Relaxed crystal structures

SrCr3Si (R-3m), relaxed in r2SCAN:
{"group": "R-3m", "cell": {"a": 4.08, "c": 167.023}, "sites": [["Sr", "6c", 0, 0, 0.0323], ["Sr", "6c", 0, 0, 0.2794], ["Sr", "6c", 0, 0, 0.3441], ["Sr", "6c", 0, 0, 0.4099], ["Cr", "6c", 0, 0, 0.0937], ["Cr", "6c", 0, 0, 0.1083], ["Cr", "6c", 0, 0, 0.123], ["Cr", "6c", 0, 0, 0.1694], ["Cr", "6c", 0, 0, 0.1845], ["Cr", "6c", 0, 0, 0.2001], ["Cr", "6c", 0, 0, 0.2149], ["Cr", "6c", 0, 0, 0.2295], ["Cr", "6c", 0, 0, 0.4312], ["Cr", "6c", 0, 0, 0.4617], ["Cr", "6c", 0, 0, 0.4769], ["Cr", "6c", 0, 0, 0.4926], ["Si", "6c", 0, 0, 0.1378], ["Si", "6c", 0, 0, 0.1545], ["Si", "6c", 0, 0, 0.2446], ["Si", "6c", 0, 0, 0.4467]]}

SrCr3Si (Pmma), relaxed in r2SCAN:
{"group": "Pmma", "cell": {"a": 4.185, "b": 4.336, "c": 41.564}, "sites": [["Sr", "2f", 0.75, 0.5, 0.0398], ["Sr", "2e", 0.25, 0, 0.1019], ["Sr", "2e", 0.75, 0, 0.1814], ["Sr", "2f", 0.25, 0.5, 0.2446], ["Si", "2e", 0.25, 0, 0.0168], ["Si", "2f", 0.75, 0.5, 0.125], ["Si", "2f", 0.25, 0.5, 0.1587], ["Si", "2e", 0.75, 0, 0.2707], ["Cr", "2e", 0.25, 0, 0.3052], ["Cr", "2f", 0.75, 0.5, 0.3049], ["Cr", "2e", 0.75, 0, 0.339], ["Cr", "2f", 0.25, 0.5, 0.3393], ["Cr", "2e", 0.25, 0, 0.3755], ["Cr", "2f", 0.75, 0.5, 0.3754], ["Cr", "2e", 0.75, 0, 0.4108], ["Cr", "2f", 0.25, 0.5, 0.411], ["Cr", "2e", 0.25, 0, 0.4466], ["Cr", "2f", 0.75, 0.5, 0.4466], ["Cr", "2e", 0.75, 0, 0.4821], ["Cr", "2f", 0.25, 0.5, 0.4822]]}

SrCr3Si (Pmmn), relaxed in r2SCAN:
{"group": "Pmmn", "origin": 2, "cell": {"a": 4.17, "b": 4.349, "c": 72.459}, "sites": [["Sr", "2a", 0.25, 0.25, 0.0177], ["Sr", "2b", 0.75, 0.25, 0.0633], ["Sr", "2b", 0.25, 0.75, 0.0987], ["Sr", "2a", 0.75, 0.75, 0.1443], ["Sr", "2a", 0.25, 0.25, 0.1798], ["Sr", "2b", 0.75, 0.25, 0.2252], ["Sr", "2b", 0.25, 0.75, 0.2615], ["Si", "2a", 0.75, 0.75, 0.0309], ["Si", "2b", 0.25, 0.75, 0.0502], ["Si", "2b", 0.75, 0.25, 0.1119], ["Si", "2a", 0.25, 0.25, 0.1312], ["Si", "2a", 0.75, 0.75, 0.193], ["Si", "2b", 0.25, 0.75, 0.2123], ["Si", "2b", 0.75, 0.25, 0.2765], ["Cr", "2a", 0.25, 0.25, 0.2962], ["Cr", "2a", 0.75, 0.75, 0.2961], ["Cr", "2b", 0.75, 0.25, 0.3157], ["Cr", "2b", 0.25, 0.75, 0.3158], ["Cr", "2a", 0.25, 0.25, 0.3366], ["Cr", "2a", 0.75, 0.75, 0.3366], ["Cr", "2b", 0.75, 0.25, 0.3568], ["Cr", "2b", 0.25, 0.75, 0.357], ["Cr", "2a", 0.25, 0.25, 0.3774], ["Cr", "2a", 0.75, 0.75, 0.3774], ["Cr", "2b", 0.75, 0.25, 0.3978], ["Cr", "2b", 0.25, 0.75, 0.3978], ["Cr", "2a", 0.25, 0.25, 0.4183], ["Cr", "2a", 0.75, 0.75, 0.4183], ["Cr", "2b", 0.75, 0.25, 0.4387], ["Cr", "2b", 0.25, 0.75, 0.4387], ["Cr", "2a", 0.25, 0.25, 0.4591], ["Cr", "2a", 0.75, 0.75, 0.4591], ["Cr", "2b", 0.75, 0.25, 0.4796], ["Cr", "2b", 0.25, 0.75, 0.4796], ["Cr", "2a", 0.25, 0.25, 0.5]]}

SrCr3Si (P21/m), relaxed in r2SCAN:
{"group": "P2_1/m", "cell": {"a": 4.855, "b": 4.182, "c": 38.147, "beta": 93.86}, "sites": [["Sr", "2e", 0.5213, 0.75, 0.0405], ["Sr", "2e", 0.056, 0.25, 0.1068], ["Sr", "2e", 0.0986, 0.75, 0.1886], ["Sr", "2e", 0.6163, 0.25, 0.2531], ["Si", "2e", 0.0099, 0.25, 0.0187], ["Si", "2e", 0.5675, 0.75, 0.1282], ["Si", "2e", 0.5865, 0.25, 0.1654], ["Si", "2e", 0.1758, 0.75, 0.2787], ["Cr", "2e", 0.7457, 0.75, 0.3114], ["Cr", "2e", 0.0523, 0.25, 0.3224], ["Cr", "2e", 0.3158, 0.75, 0.3429], ["Cr", "2e", 0.6044, 0.25, 0.3583], ["Cr", "2e", 0.8859, 0.75, 0.3751], ["Cr", "2e", 0.1694, 0.25, 0.3917], ["Cr", "2e", 0.4503, 0.75, 0.4086], ["Cr", "2e", 0.7323, 0.25, 0.4249], ["Cr", "2e", 0.0138, 0.75, 0.4417], ["Cr", "2e", 0.2956, 0.25, 0.4584], ["Cr", "2e", 0.5775, 0.75, 0.475], ["Cr", "2e", 0.8591, 0.25, 0.4917]]}

SrCrSi (P4/nmm), relaxed in r2SCAN:
{"group": "P4/nmm", "origin": 2, "cell": {"a": 4.44, "c": 7.068}, "sites": [["Cr", "2a", 0.75, 0.25, 0], ["Si", "2c", 0.25, 0.25, 0.1836], ["Sr", "2c", 0.25, 0.25, 0.6668]]}

SrCr3Si (P4/nmm), relaxed in r2SCAN:
{"group": "P4/nmm", "origin": 2, "cell": {"a": 4.279, "c": 10.557}, "sites": [["Cr", "2c", 0.25, 0.25, 0.0019], ["Cr", "4f", 0.75, 0.25, 0.1377], ["Si", "2c", 0.25, 0.25, 0.2742], ["Sr", "2c", 0.25, 0.25, 0.6254]]}

SrCr3Si (P21/m), relaxed in r2SCAN:
{"group": "P2_1/m", "cell": {"a": 5.043, "b": 4.145, "c": 37.784, "beta": 91.39}, "sites": [["Sr", "2e", 0.5074, 0.75, 0.0405], ["Sr", "2e", 0.0196, 0.25, 0.1065], ["Sr", "2e", 0.0342, 0.75, 0.1877], ["Sr", "2e", 0.5405, 0.25, 0.2524], ["Si", "2e", 0.0035, 0.25, 0.019], ["Si", "2e", 0.5238, 0.75, 0.128], ["Si", "2e", 0.53, 0.25, 0.1663], ["Si", "2e", 0.0911, 0.75, 0.2923], ["Cr", "2e", 0.2938, 0.25, 0.325], ["Cr", "2e", 0.8099, 0.25, 0.3236], ["Cr", "2e", 0.4737, 0.75, 0.3527], ["Cr", "2e", 0.9726, 0.75, 0.3562], ["Cr", "2e", 0.6469, 0.25, 0.3872], ["Cr", "2e", 0.15, 0.25, 0.3879], ["Cr", "2e", 0.8185, 0.75, 0.4193], ["Cr", "2e", 0.3208, 0.75, 0.4194], ["Cr", "2e", 0.9919, 0.25, 0.4517], ["Cr", "2e", 0.4927, 0.25, 0.4518], ["Cr", "2e", 0.1636, 0.75, 0.4838], ["Cr", "2e", 0.664, 0.75, 0.4839]]}
